Relaxed structures: HfNb on amorphous Al2O3

The learned potential PET-MAD made the oxide and the electrode by melting and quenching. DFT then relaxed the atoms toward forces of 0.1 eV/Å.

A periodic stack of oxide and electrode (Al58Hf30Nb30O87), relaxed in r2SCAN:
205
Lattice="10.5 0 0 0 10.5 0 0 0 26.3588" pbc="T T T"
O 7.692 8.278 0.003
Al 10.135 3.238 0.31
O 2.023 5.746 0.371
O 7.174 5.56 0.539
Al 0.374 6.191 0.494
O 9.277 1.726 1.008
O 4.524 1.582 1.093
O 1.381 2.919 1.081
O 4.266 4.464 1.104
O 9.98 4.808 1.225
O 6.742 3.129 1.302
O 2.631 9.472 1.267
O 6.87 0.091 1.398
Al 10.08 0.153 1.431
Al 5.081 10.293 1.41
Al 7.628 1.643 1.668
Al 7.429 8.872 1.706
Al 2.895 5.346 1.812
O 0.382 7.498 1.766
O 5.628 8.532 1.842
Al 5.056 3.063 1.865
Al 1.934 8.175 2.243
O 0.95 0.745 2.281
Al 7.112 5.738 2.317
O 9.114 9.448 2.354
O 3.2 7.01 2.469
O 7.915 7.3 2.57
Al 1.298 2.534 2.816
Al 2.541 0.151 2.871
Al 9.707 4.528 2.996
Al 4.824 7.489 3.009
Al 9.569 7.695 3.067
O 4.331 10.465 3.073
O 2.279 4.501 3.225
O 7.968 4.489 3.217
O 5.56 5.892 3.155
O 7.757 1.771 3.386
O 10.429 3.141 3.619
O 5.394 3.215 3.576
O 1.728 9.221 3.7
O 2.519 1.698 3.811
O 10.07 6.026 3.759
Al 7.145 3.271 4.274
O 4.787 8.368 4.541
Al 4.895 4.639 4.566
Al 5.058 10.12 4.681
O 9.982 8.131 4.804
Al 8.094 0.842 4.856
Al 0.448 9.554 4.916
Al 2.378 4.923 4.955
O 3.807 5.993 5.115
O 6.729 10.3 5.064
O 9.821 0.434 5.167
O 6.426 4.566 5.407
Al 2.997 1.944 5.486
O 3.512 3.623 5.456
Al 10.131 6.437 5.474
O 7.743 2.364 5.737
O 3.836 0.366 5.83
O 1.141 5.604 6.021
Al 4.502 7.374 5.955
O 8.751 6.031 6.449
O 1.167 9.809 6.494
O 1.62 1.931 6.592
Al 7.02 5.563 6.717
O 6.053 7.067 6.675
Al 0.092 0.942 6.795
O 3.433 8.232 7.015
Al 2.867 9.947 7.227
Hf 7.412 2.544 7.732
Hf 1.483 5.329 8.166
Nb 10.495 9.119 8.512
Hf 7.18 10.071 8.47
Hf 9.1 6.107 8.579
Hf 1.718 2.315 8.713
Nb 6.239 7.225 8.838
Nb 4.809 1.226 8.876
Hf 3.496 7.699 9.082
Nb 9.683 3.429 9.194
Nb 9.578 0.818 9.281
Hf 5.394 4.4 9.359
Hf 2.348 10.284 10.198
Nb 8.233 8.152 10.311
Hf 0.812 7.214 10.361
Hf 6.912 1.962 10.603
Nb 5.312 9.494 10.617
Nb 3.562 2.438 10.918
Nb 0.651 4.561 11.101
Nb 3.126 5.377 11.065
Hf 8.066 4.782 11.301
Nb 5.605 6.537 11.463
Hf 10.467 9.492 11.691
Hf 10.38 2.011 11.885
Nb 3.137 8.179 12.13
Nb 7.628 10.217 12.07
Nb 5.529 3.842 12.375
Hf 4.852 0.841 12.88
Hf 9.138 7.121 12.918
Nb 1.914 0.379 13.2
Nb 2.491 3.343 13.255
Nb 1.508 6.412 13.482
Hf 6.174 8.244 13.463
Hf 9.906 4.325 13.9
Nb 9.272 0.121 13.987
Hf 7.541 2.297 13.983
Nb 4.172 5.955 14.07
Hf 7.094 5.478 14.623
Hf 3.469 8.765 14.886
Hf 4.914 3.265 15.056
Nb 0.326 2.081 15.322
Nb 3.028 1.15 15.368
Hf 0.687 9.219 15.411
Nb 6.027 10.432 15.375
Nb 8.193 8.327 15.469
Nb 2.202 4.682 15.691
Hf 10.026 6.188 16.074
Nb 5.374 7.569 16.328
Nb 8.751 0.635 16.573
Nb 8.354 3.634 16.734
Hf 4.975 5.056 17.274
Hf 5.894 1.878 17.465
Nb 3.059 2.707 17.529
Hf 2.196 7.047 17.473
Nb 0.305 3.629 17.556
Nb 7.437 6.482 17.692
Hf 3.764 10.031 17.74
Hf 0.826 0.692 17.923
Hf 9.689 8.484 17.962
Hf 6.854 9.553 17.952
O 3.165 3.5 19.475
O 1.703 6.665 19.529
O 4.153 9.188 19.539
Al 8.661 4.699 19.569
Al 2.657 5.15 19.861
Al 2.025 2.233 19.955
O 0.512 3.229 20.049
O 7.585 6.208 19.96
O 9.691 8.181 20.003
O 6.97 9.654 20.018
O 0.647 0.727 20.228
Al 7.805 8.045 20.228
Al 5.364 10.458 20.215
Al 5.806 5.951 20.354
O 8.411 3.087 20.486
O 9.922 5.473 20.665
O 4.105 5.647 20.733
Al 0.315 7.01 20.697
Al 9.883 1.945 20.804
O 5.692 1.566 21.089
O 5.703 7.584 21.106
Al 3.996 8.323 21.147
O 2.189 8.91 21.264
Al 7.362 2.002 21.372
Al 1.687 0.06 21.522
O 2.763 1.488 21.453
O 8.659 0.745 21.56
O 1.94 4.858 21.601
Al 0.277 4.293 21.684
O 4.69 9.86 21.862
O 7.996 8.204 22.02
Al 4.301 1.901 22.228
O 6.346 5.502 22.234
O 10.462 2.653 22.367
Al 3.463 5.253 22.413
O 4.463 3.626 22.559
O 0.368 7.282 22.568
O 3.343 7.281 22.588
Al 8.432 9.795 22.617
Al 6.651 7.226 22.712
O 7.25 2.757 23.008
Al 1.797 8.339 22.968
O 1.115 10.121 23.13
Al 6.061 4.088 23.189
O 9.917 4.848 23.267
Al 5.364 9.954 23.485
O 7.056 10.478 23.53
Al 9.607 6.493 23.716
O 4.596 1.059 23.779
O 5.522 8.19 23.822
Al 9.84 3.186 23.983
O 9.412 9.277 23.999
O 3.483 5.498 24.179
O 7.789 6.739 24.165
O 9.368 1.378 24.341
Al 7.606 1.496 24.273
Al 3.994 7.255 24.368
Al 0.149 0.127 24.579
O 2.638 8.474 24.691
O 5.92 4.389 24.913
O 0.656 3.203 25.149
O 3.644 2.983 25.414
O 10.126 6.963 25.419
O 1.802 0.713 25.45
O 6.541 1.928 25.536
O 8.737 3.611 25.461
Al 4.792 1.555 25.558
Al 4.258 4.796 25.622
Al 9.233 8.524 25.569
Al 6.753 6.846 25.713
O 4.963 6.648 25.774
Al 2.046 2.454 25.866
Al 2.812 9.796 25.883
O 4.553 10.207 25.923
Al 7.134 3.875 26.1
O 10.256 9.818 26.232

A periodic stack of oxide and electrode (Al58Hf30Nb30O87), relaxed in r2SCAN:
205
Lattice="10.5 0 0 0 10.5 0 0 0 27.105" pbc="T T T"
O 1.129 2.338 0.08
O 6.002 3.93 0.315
O 8.802 4.57 0.333
Al 2.712 6.257 0.281
O 6.289 6.416 0.512
Al 5.492 2.262 0.609
Al 0.141 0.949 0.736
O 3.748 1.8 0.692
O 2.733 4.562 0.683
Al 3.306 0.038 0.779
O 0.754 6.459 0.866
O 1.488 10.233 0.935
Al 0.909 8.273 1.035
Al 2.483 2.987 1.178
Al 5.558 7.968 1.242
Al 7.276 5.088 1.285
Al 9.953 5.461 1.415
O 9.542 8.652 1.394
O 3.946 7.045 1.611
O 4.725 9.794 1.578
O 8.514 6.233 2.139
O 10.037 1.704 2.23
O 5.945 1.821 2.262
Al 5.978 0.032 2.701
O 0.14 4.462 2.662
O 1.714 8.131 2.665
O 6.479 8.257 2.747
O 7.783 10.429 2.718
O 2.254 2.688 2.9
O 7.004 4.474 2.938
Al 8.476 8.786 2.916
Al 3.114 7.03 3.208
Al 0.506 2.815 3.359
Al 9.007 0.991 3.565
Al 6.316 2.985 3.599
O 2.589 5.439 3.786
Al 7.937 5.948 3.829
O 9.889 9.779 3.871
Al 0.785 8.668 4.031
Al 0.64 5.41 4.203
O 7.764 2.144 4.326
Al 2.973 3.678 4.335
O 8.478 7.693 4.302
O 5.425 10.2 4.302
O 4.791 3.286 4.49
Al 5.781 8.138 4.452
O 3.938 7.939 4.56
O 0.012 1.615 4.673
O 6.337 6.355 4.744
O 9.344 5.303 4.76
O 1.062 3.828 4.861
O 0.803 7.102 4.873
O 1.639 9.693 5.154
Al 10.463 0.005 5.709
Al 3.074 8.923 5.897
O 6.686 8.86 5.894
O 2.818 2.749 5.971
Al 8.263 8.108 6.038
Al 5.769 10.408 6.028
O 8.726 0.591 6.244
Al 7.845 2.235 6.181
Al 0.914 2.589 6.2
O 7.554 4.072 6.282
Al 6.413 5.461 6.291
O 6.005 1.677 6.414
O 9.884 8.789 6.441
Al 4.536 2.938 6.479
Al 9.22 4.935 6.495
Al 0.613 7.475 6.669
O 4.252 9.881 6.749
O 4.901 4.721 6.763
O 9.899 3.309 6.923
O 7.837 6.546 6.9
O 0.759 0.948 7.049
O 0.013 5.951 7.231
O 2.224 7.997 7.161
Hf 8.976 0.502 8.336
Al 1.634 0.696 8.649
Nb 6.306 1.724 8.769
Nb 8.449 3.51 8.805
Nb 4.668 4.926 8.857
Nb 4.39 10.198 8.902
Hf 7.65 6.594 9.048
Hf 2.136 8.185 9.308
Nb 0.044 6.117 9.378
Hf 3.641 2.469 9.756
Nb 9.608 8.629 10.04
Nb 6.79 9.631 10.059
Hf 0.613 3.066 10.283
Nb 6.555 4.271 10.548
Nb 2.381 5.509 10.615
Hf 5.007 7.255 10.584
Hf 8.382 1.848 10.991
Hf 0.711 0.15 11.236
Nb 3.6 9.708 11.381
Hf 9.197 4.778 11.595
Hf 5.522 1.423 11.972
Hf 4.424 4.479 12.075
Hf 7.85 7.244 12.066
Hf 0.591 7.752 12.289
Nb 8.518 9.967 12.39
Hf 2.576 2.16 12.487
Hf 10.061 2.325 13.251
Hf 1.41 4.889 13.329
Hf 3.56 7.066 13.306
Hf 5.726 9.201 13.269
Hf 7.191 3.613 13.689
Nb 2.489 9.855 13.716
Nb 7.466 0.919 14.432
Hf 6.297 6.355 14.522
Nb 4.425 3.506 14.643
Nb 10.391 9.869 14.618
Hf 9.267 6.055 14.848
Nb 4.506 0.842 15.123
Nb 8.088 8.708 15.052
Hf 1.599 1.889 15.201
Hf 1.534 7.521 15.476
Nb 9.207 3.296 15.908
Nb 4.4 8.515 15.948
Nb 1.198 4.679 16.134
Hf 3.991 5.827 16.302
Nb 1.603 10.222 16.735
Nb 9.181 0.852 16.906
Nb 6.771 4.744 16.88
Nb 6.484 2.099 16.95
Nb 3.497 3.044 17.025
Nb 6.463 10.013 17.044
Hf 10.016 8.531 17.465
Hf 7.295 7.328 17.632
Nb 9.772 5.74 17.772
Nb 0.859 2.658 17.987
Hf 4.023 0.442 18.143
Nb 3.032 7.926 18.216
Nb 8.862 3.301 18.713
Hf 2.187 5.185 18.812
Hf 5.132 6.135 19.227
Al 4.878 3.22 19.25
Al 10.063 0.69 19.519
Hf 6.968 1.019 19.84
O 3.324 9.674 19.769
O 6.57 7.512 19.923
Al 5.177 8.981 20.023
O 10.368 2.426 20.169
O 4.129 4.678 20.263
O 8.611 0.031 20.428
Al 0.552 6.778 20.406
O 0.404 9.924 20.464
O 5.504 2.297 20.642
O 1.68 5.357 20.8
O 9.486 7.465 21.027
Al 2.013 9.545 20.951
Al 7.697 7.209 21.331
O 1.732 7.861 21.463
Al 9.41 9.269 21.453
Al 3.043 4.561 21.721
Al 0.291 3.009 21.817
O 5.154 9.399 21.808
O 2.067 3.064 22.116
O 6.976 0.993 22.171
O 7.037 5.9 22.182
O 7.793 8.732 22.247
Al 5.64 2.363 22.421
O 10.159 4.501 22.409
O 2.313 10.433 22.455
O 10.021 1.685 22.833
O 4.392 3.732 22.822
O 10.176 9.536 23.027
Al 6.734 9.896 22.988
O 3.06 5.79 23.099
Al 2.174 7.287 23.055
Al 4.053 9.958 23.107
O 7.119 3.183 23.16
O 4.4 1.269 23.26
Al 8.278 1.785 23.341
Al 0.819 0.374 23.511
Al 3.08 2.439 23.479
Al 7.146 4.914 23.562
Al 10.274 5.372 23.854
O 0.587 6.978 23.913
O 3.153 8.483 23.941
Al 4.037 4.95 24.343
O 5.529 9.646 24.284
O 7.864 0.322 24.368
O 1.663 1.686 24.401
O 8.604 5.285 24.549
Al 10.279 8.527 24.47
O 5.812 5.074 24.761
O 3.097 3.559 24.964
O 1.019 9.715 25.028
O 8.636 2.571 25.294
O 0.335 4.316 25.265
Al 2.547 9.006 25.513
Al 1.519 3.025 25.555
O 9.174 8.202 25.709
Al 9.126 4.137 25.787
Al 7.978 1.125 25.916
O 3.864 5.983 25.963
Al 5.606 10.024 25.979
O 3.817 10.017 26.247
O 6.274 1.143 26.535
Al 5.442 5.376 26.473
O 2.171 7.95 26.834
O 9.134 0.321 26.994
Al 8.542 9.038 27.038
O 6.682 9.005 27.053

A periodic stack of oxide and electrode (Al58Hf30Nb30O87), relaxed in r2SCAN:
205
Lattice="10.5 0 0 0 10.5 0 0 0 27.4799" pbc="T T T"
O 4.174 5.195 0.122
O 6.985 3.848 0.159
O 10.289 7.194 0.185
O 4.841 2.197 0.291
Al 1.163 3.099 0.301
O 6.005 10.062 0.443
O 0.626 1.384 0.601
Al 5.33 3.932 0.62
Al 5.854 8.357 0.61
Al 2.613 5.227 0.982
O 7.583 7.857 0.982
O 9.948 3.715 1.086
Al 5.947 1.063 1.216
Al 8.206 3.236 1.196
O 0.535 9.37 1.374
O 2.499 3.489 1.558
O 7.691 1.543 1.687
O 4.559 7.928 1.669
Al 1.079 0.407 2.038
O 1.842 6.428 2.045
Al 0.47 7.683 1.958
O 5.174 3.971 2.451
Al 9.754 4.939 2.453
O 9.463 6.718 2.543
O 8.085 4.316 2.643
O 2.618 0.84 2.734
O 5.049 1.293 2.741
Al 3.631 2.611 2.672
Al 7.887 7.567 2.765
Al 8.434 0.568 3.004
O 6.364 6.618 3.149
O 10.226 0.754 3.164
Al 6.519 4.829 3.323
Al 4.731 7.47 3.31
O 7.924 9.336 3.303
O 0.628 4.744 3.515
Al 4.028 0.141 3.609
Al 1.806 6.277 3.898
O 0.942 7.875 3.888
O 4.679 9.067 4.177
O 2.976 3.154 4.281
O 3.564 6.531 4.301
O 8.268 1.271 4.623
Al 1.374 3.753 4.755
Al 10.234 0.878 4.966
O 6.992 4.716 5.023
O 8.097 7.389 5.082
Al 8 9.115 5.132
O 3.926 0.904 5.162
Al 0.557 8.808 5.349
O 0.172 2.597 5.435
O 1.349 10.43 5.413
O 9.564 9.757 5.489
O 1.751 5.343 5.599
Al 3.974 2.653 5.773
Al 7.184 1.331 6.037
Al 8.005 5.907 5.994
Al 5.136 9.059 5.953
O 6.691 10.025 5.96
O 5.777 2.394 6.106
O 4.403 4.436 6.169
Al 3.772 6.135 6.231
O 9.594 5.123 6.269
O 5.295 7.331 6.327
Al 2.737 0.392 6.406
Al 6.101 4.103 6.443
Al 9.586 3.38 6.667
O 0.561 7.745 6.707
O 2.719 2.104 6.97
Al 0.746 5.976 6.997
O 3.832 9.637 6.979
O 8.223 2.362 7.055
O 6.97 5.313 7.418
O 10.448 3.325 8.184
Hf 5.774 6.945 8.501
Hf 1.515 2.117 8.68
Hf 0.567 8.144 8.841
Hf 3.819 9.182 9.01
Nb 8.611 2.608 9.475
Nb 7.578 4.853 9.546
Hf 2.807 6.413 9.485
Hf 0.273 4.986 9.723
Hf 8.341 7.578 10.249
Nb 6.786 0.289 10.296
Hf 9.673 0.035 10.442
Nb 1.751 10.226 10.392
Hf 3.3 3.673 10.616
Nb 3.989 0.755 11.071
Nb 5.287 5.934 11.143
Nb 5.825 8.632 11.175
Nb 0.813 2.436 11.424
Hf 6.181 3.044 11.489
Nb 0.043 7.625 11.821
Nb 9.117 4.386 11.921
Hf 3.126 8.341 12.329
Nb 8.569 1.499 12.648
Hf 1.858 5.34 12.577
Nb 8.26 9.378 12.799
Nb 7.537 6.255 12.874
Nb 5.688 0.523 13.03
Hf 0.762 0.038 13.327
Hf 3.243 2.504 13.457
Nb 4.787 5.042 13.801
Hf 0.168 3.056 13.992
Hf 5.863 8.117 14.076
Nb 0.91 7.766 14.299
Hf 7.343 3.319 14.367
Nb 9.574 5.634 14.646
Nb 3.464 7.094 15.145
Hf 3.674 10.142 15.249
Nb 6.67 0.233 15.394
Nb 2.116 4.627 15.452
Hf 9.249 1.042 15.587
Hf 8.719 8.316 15.626
Nb 6.647 5.7 15.787
Nb 1.697 2.033 16.07
Nb 4.545 2.564 16.096
Nb 0.921 9.697 16.475
Nb 9.828 4.011 16.742
Hf 0.731 6.688 17.047
Nb 5.785 8.14 16.961
Nb 4.118 5.335 17.199
Hf 7.056 3.006 17.355
Nb 7.979 10.19 17.675
Nb 2.6 0.846 18.003
Hf 3.12 8.283 17.953
Hf 8.418 6.349 18.108
Hf 5.323 0.331 18.267
Hf 10.041 1.845 18.533
Hf 1.726 4.09 18.519
Hf 4.534 3.032 19.145
Nb 5.361 6.298 19.132
Hf 10.304 8.736 19.061
Hf 7.002 8.482 19.711
Al 8.028 4.152 19.942
Al 1.827 6.72 20.015
O 3.538 7.595 20.11
O 8.932 2.593 20.226
O 1.443 4.988 20.488
O 5.486 9.861 20.543
Al 2.305 1.525 20.639
O 0.952 8.143 20.788
O 5.479 2.288 21.006
Al 8.693 6.573 21.196
Al 4.011 8.984 21.176
O 2.742 10.274 21.342
O 0.793 2.316 21.437
Al 6.115 0.74 21.517
O 3.147 3.021 21.469
O 10.109 10.329 21.455
Al 9.538 1.624 21.573
O 7.721 5.043 21.602
O 7.931 8.206 21.679
O 7.824 0.67 21.883
Al 1.67 3.92 21.913
Al 1.203 9.619 21.949
Al 4.69 3.258 22.306
O 4.954 5.015 22.298
Al 8.658 9.665 22.278
O 2.356 6.031 22.685
O 9.726 6.423 22.765
O 4.334 8.239 22.799
Al 6.663 4.958 23.044
O 5.354 0.391 23.083
Al 4.11 6.365 23.217
O 9.47 2.305 23.266
O 6.465 3.099 23.299
Al 0.917 6.825 23.266
O 1.25 0.471 23.388
O 0.989 8.55 23.383
O 1.501 3.52 23.782
Al 0.58 1.969 24.001
O 4.185 2.873 24.037
O 6.067 6.392 23.964
O 9.088 9.739 24.008
Al 8.032 2.823 24.102
Al 5.524 1.677 24.342
O 8.184 4.589 24.349
Al 4.802 9.536 24.255
Al 9.183 6.017 24.448
Al 0.361 9.871 24.447
Al 2.923 3.768 24.895
O 3.624 5.488 24.921
O 6.542 9.167 24.859
O 7.293 1.448 25.028
O 0.381 6.247 24.951
Al 6.635 7.439 25.207
O 3.82 8.451 25.326
Al 7.917 10.272 25.261
O 4.565 0.605 25.379
O 10.483 1.081 25.474
O 8.341 7.14 25.62
O 0.936 9.259 26.006
O 2.504 2.671 26.306
Al 4.047 6.558 26.301
Al 2.618 8.961 26.511
Al 0.928 6.415 26.598
Al 3.645 1.289 26.712
O 5.669 7.238 26.665
O 8.896 9.757 26.731
Al 0.098 0.058 26.974
O 2.483 7.193 26.98
O 1.373 4.836 27.209
Al 8.808 7.995 27.179
O 2.874 10.411 27.404

A periodic stack of oxide and electrode (Al58Hf30Nb30O87), relaxed in r2SCAN:
205
Lattice="10.5 0 0 0 10.5 0 0 0 27.2595" pbc="T T T"
Al 3.533 1.654 0.137
O 5.439 7.917 0.265
O 4.745 0.262 0.445
Al 9.619 10.162 0.521
Al 2.025 5.925 0.627
Al 3.981 9.02 0.601
O 1.018 10.038 0.564
Al 5.873 3.644 0.73
Al 9.115 5.879 0.656
O 8.578 4.117 0.797
Al 6.455 0.497 0.914
O 9.711 1.373 0.977
O 6.785 2.216 1.086
O 2.739 7.508 1.058
O 0.289 5.792 1.171
O 7.924 7.013 1.232
Al 1.079 1.217 1.418
Al 6.196 6.767 1.448
O 5.41 5.16 1.684
Al 8.859 2.661 1.924
O 9.415 9.108 1.879
O 2.878 1.656 1.969
O 2.405 4.884 2.013
O 3.832 9.309 2.417
O 6.634 9.988 2.389
Al 7.857 8.548 2.564
O 0.159 2.983 2.667
Al 0.523 4.812 2.801
Al 3.933 5.167 2.808
Al 2.812 7.914 2.757
O 6.397 7.505 3.026
O 0.607 0.403 3.115
O 8.057 2.256 3.429
O 1.217 7.986 3.438
Al 5.136 10.017 3.38
Al 3.501 2.23 3.506
O 3.943 6.785 3.546
Al 10.381 9.303 3.477
O 9.43 5.045 3.606
O 5.029 1.254 3.793
O 4.219 3.85 3.919
Al 0.388 1.823 4.1
O 8.709 8.81 4.085
O 1.481 5.429 4.343
Al 6.707 1.885 4.434
O 2.012 2.49 4.511
Al 5.497 7.349 4.517
O 5.104 9.082 4.885
Al 0.991 7.08 4.979
Al 1.77 4.049 5.392
Al 9.304 5.108 5.351
O 0.198 9.148 5.37
O 7.244 0.625 5.598
O 6.172 3.06 5.62
O 5.408 5.91 5.564
O 9.868 6.75 5.586
O 10.226 1.411 5.685
Al 4.838 4.233 5.711
O 7.056 7.736 5.737
Al 8.914 8.269 5.761
O 0.104 3.996 6.053
O 3.16 4.029 6.403
O 1.941 7.498 6.411
Al 8.839 0.582 6.53
Hf 6.316 9.596 6.634
O 8.005 5.186 6.682
Al 6.598 6.446 6.892
Al 0.824 9.004 6.993
Al 10.491 2.59 7.174
O 8.649 2.264 7.35
O 5.247 4.241 7.593
O 2.367 9.772 7.643
Hf 6.678 2.774 7.743
Hf 3.306 7.806 7.876
Hf 3.447 3.254 8.352
Nb 4.08 0.214 8.45
Al 8.413 5.322 8.542
Hf 8.78 9.033 8.694
Hf 5.376 5.447 9.341
Nb 0.169 7.073 9.266
Nb 5.752 8.379 9.326
Nb 9.11 1.631 9.422
Nb 1.078 10.245 9.422
Nb 1.028 2.51 9.884
Nb 6.316 0.608 9.956
Hf 2.39 5.509 10.198
Nb 7.345 3.628 10.534
Nb 10.062 4.812 10.695
Hf 7.832 6.869 10.928
Hf 2.887 8.438 10.878
Hf 3.421 0.843 11.162
Nb 8.394 10.015 11.345
Hf 4.383 3.571 11.495
Nb 10.488 8.029 11.758
Nb 4.884 6.377 12
Nb 9.125 2.487 12.069
Hf 5.673 9.219 12.328
Hf 0.701 0.417 12.42
Hf 1.456 3.439 12.746
Nb 6.185 1.46 12.858
Hf 2.179 6.455 13.097
Hf 6.907 4.465 13.164
Nb 3.028 9.351 13.582
Hf 9.863 5.648 13.739
Nb 7.821 7.715 13.72
Nb 8.408 0.036 13.958
Nb 3.521 1.548 14.033
Nb 4.212 4.213 14.403
Nb 4.954 6.944 14.495
Hf 0.2 8.578 14.678
Hf 9.259 2.99 15.058
Nb 5.934 9.964 15.153
Nb 1.111 1.005 15.527
Nb 1.606 4.041 15.475
Hf 6.289 2.286 15.606
Nb 7.315 5.361 15.717
Hf 2.411 6.933 16.176
Nb 8.366 8.201 16.33
Nb 3.197 9.809 16.337
Hf 8.586 0.513 16.734
Nb 5.567 8.021 16.836
Hf 3.544 2.329 16.959
Hf 9.948 5.568 16.952
Hf 4.68 5.136 17.251
Nb 7.613 3.613 17.676
Hf 0.692 9.069 17.698
Hf 0.382 2.568 17.786
Nb 2.134 4.726 18.109
Hf 5.376 0.128 18.247
O 9.097 7.17 18.253
Hf 7.104 6.357 18.521
Nb 2.522 0.532 18.634
Hf 3.595 7.973 18.955
Al 9.551 4.336 19.59
O 0.499 8.565 19.811
Al 9.739 7.354 19.865
O 0.119 2.857 20.224
Al 4.305 5.083 20.254
O 2.425 4.508 20.367
O 10.31 5.775 20.405
O 6.872 6.349 20.574
O 8.503 0.781 20.694
O 2.245 1.159 20.721
O 8.303 3.871 20.941
O 3.613 6.668 20.863
O 8.607 8.175 20.891
Al 9.156 2.287 21.129
Al 1.896 2.873 21.1
Al 3.716 0.196 21.175
O 2.813 9.092 21.304
Al 1.301 5.566 21.37
Al 1.08 8.842 21.445
Al 8.75 9.828 21.521
O 5.418 4.363 21.706
Al 7.1 4.969 21.66
Al 7.131 7.611 21.864
O 1.145 7.188 22.172
Al 3.674 7.786 22.241
O 5.418 8.027 22.332
O 10.396 9.843 22.324
O 3.276 2.902 22.38
O 1.042 4.067 22.375
O 7.399 9.382 22.572
O 4.346 0.088 22.891
O 9.431 2.353 22.869
Al 4.983 3.123 22.989
O 7.578 6.191 22.991
Al 5.776 9.585 23.139
O 6.492 2.296 23.409
Al 2.517 3.954 23.681
Al 10.254 3.67 23.811
O 2.305 5.739 23.88
O 3.224 8.266 23.899
Al 8.087 1.909 23.982
O 10.009 5.428 23.96
Al 0.71 6.762 23.955
O 9.783 7.94 23.993
Al 10.13 9.721 24.127
O 4.192 3.868 24.426
O 8.588 0.216 24.458
Al 8.621 6.611 24.482
O 1.252 2.973 24.574
Al 3.707 9.933 24.744
O 5.478 9.407 24.907
O 1.135 10.382 24.863
O 8.774 3.147 25.082
Al 3.027 6.851 25.159
O 4.814 6.454 25.272
O 7.471 7.876 25.289
O 3.436 1.075 25.439
Al 1.732 1.51 25.423
O 1.317 7.433 25.569
Al 5.773 7.816 25.734
Al 8.098 9.479 25.7
Al 4.52 4.66 25.961
O 8.768 5.787 26.143
O 9.81 9.268 26.183
Al 8.091 4.167 26.306
Al 1.253 9.106 26.319
O 3.131 9.072 26.291
O 6.346 4.434 26.45
O 2.947 5.481 26.473
O 1.735 1.921 27.113
O 7.703 10.257 27.185
O 4.339 3.231 27.255
